Relaxed crystal structures

Ni5Be4P (R-3m), relaxed in r2SCAN:
{"group": "R-3m", "cell": {"a": 3.714, "c": 22.856}, "sites": [["P", "3a", 0, 0, 0], ["Ni", "6c", 0, 0, 0.1005], ["Be", "6c", 0, 0, 0.1995], ["Ni", "6c", 0, 0, 0.2997], ["Be", "6c", 0, 0, 0.4042], ["Ni", "3b", 0, 0, 0.5]]}

Ni5Be4P (P4/m), relaxed in r2SCAN:
{"group": "P4/m", "cell": {"a": 5.642, "c": 2.882}, "sites": [["P", "1a", 0, 0, 0], ["Be", "4j", 0.405, 0.7932, 0], ["Ni", "4k", 0.3003, 0.0976, 0.5], ["Ni", "1d", 0.5, 0.5, 0.5]]}

Ni5Be4P (C2/m), relaxed in r2SCAN:
{"group": "C2/m", "cell": {"a": 7.449, "b": 5.235, "c": 9.514, "beta": 101.43}, "sites": [["P", "4i", 0.3, 0, 0.1989], ["Be", "2a", 0, 0, 0], ["Be", "2b", 0, 0.5, 0], ["Be", "4i", 0.6066, 0, 0.405], ["Be", "4i", 0.9031, 0, 0.5936], ["Be", "4i", 0.2002, 0, 0.7997], ["Ni", "4e", 0.25, 0.25, 0], ["Ni", "8j", 0.5508, 0.2505, 0.2031], ["Ni", "8j", 0.8499, 0.2523, 0.3992]]}

Ni4Be4P (P63/mmc), relaxed in r2SCAN:
{"group": "P6_3/mmc", "cell": {"a": 3.727, "c": 14.17}, "sites": [["Ni", "2a", 0, 0, 0], ["Be", "4f", "1/3", "2/3", 0.0606], ["Ni", "4f", "2/3", "1/3", 0.0986], ["Be", "4e", 0, 0, 0.159], ["Ni", "2c", "1/3", "2/3", 0.25], ["P", "2d", "2/3", "1/3", 0.25]]}

Ni7Be6P2 (R-3m), relaxed in r2SCAN:
{"group": "R-3m", "cell": {"a": 7.398, "c": 9.009}, "sites": [["Ni", "9e", 0.5, 0, 0], ["Ni", "9d", 0.5, 0, 0.5], ["Ni", "3b", 0, 0, 0.5], ["P", "6c", 0, 0, 0.2354], ["Be", "18h", 0.1608, 0.3216, 0.0817]]}

Ta2Ni3P (P63/mmc), relaxed in r2SCAN:
{"group": "P6_3/mmc", "cell": {"a": 4.805, "c": 7.545}, "sites": [["P", "2a", 0, 0, 0], ["Ta", "4f", "1/3", "2/3", 0.0613], ["Ni", "6h", 0.8322, 0.6644, 0.25]]}
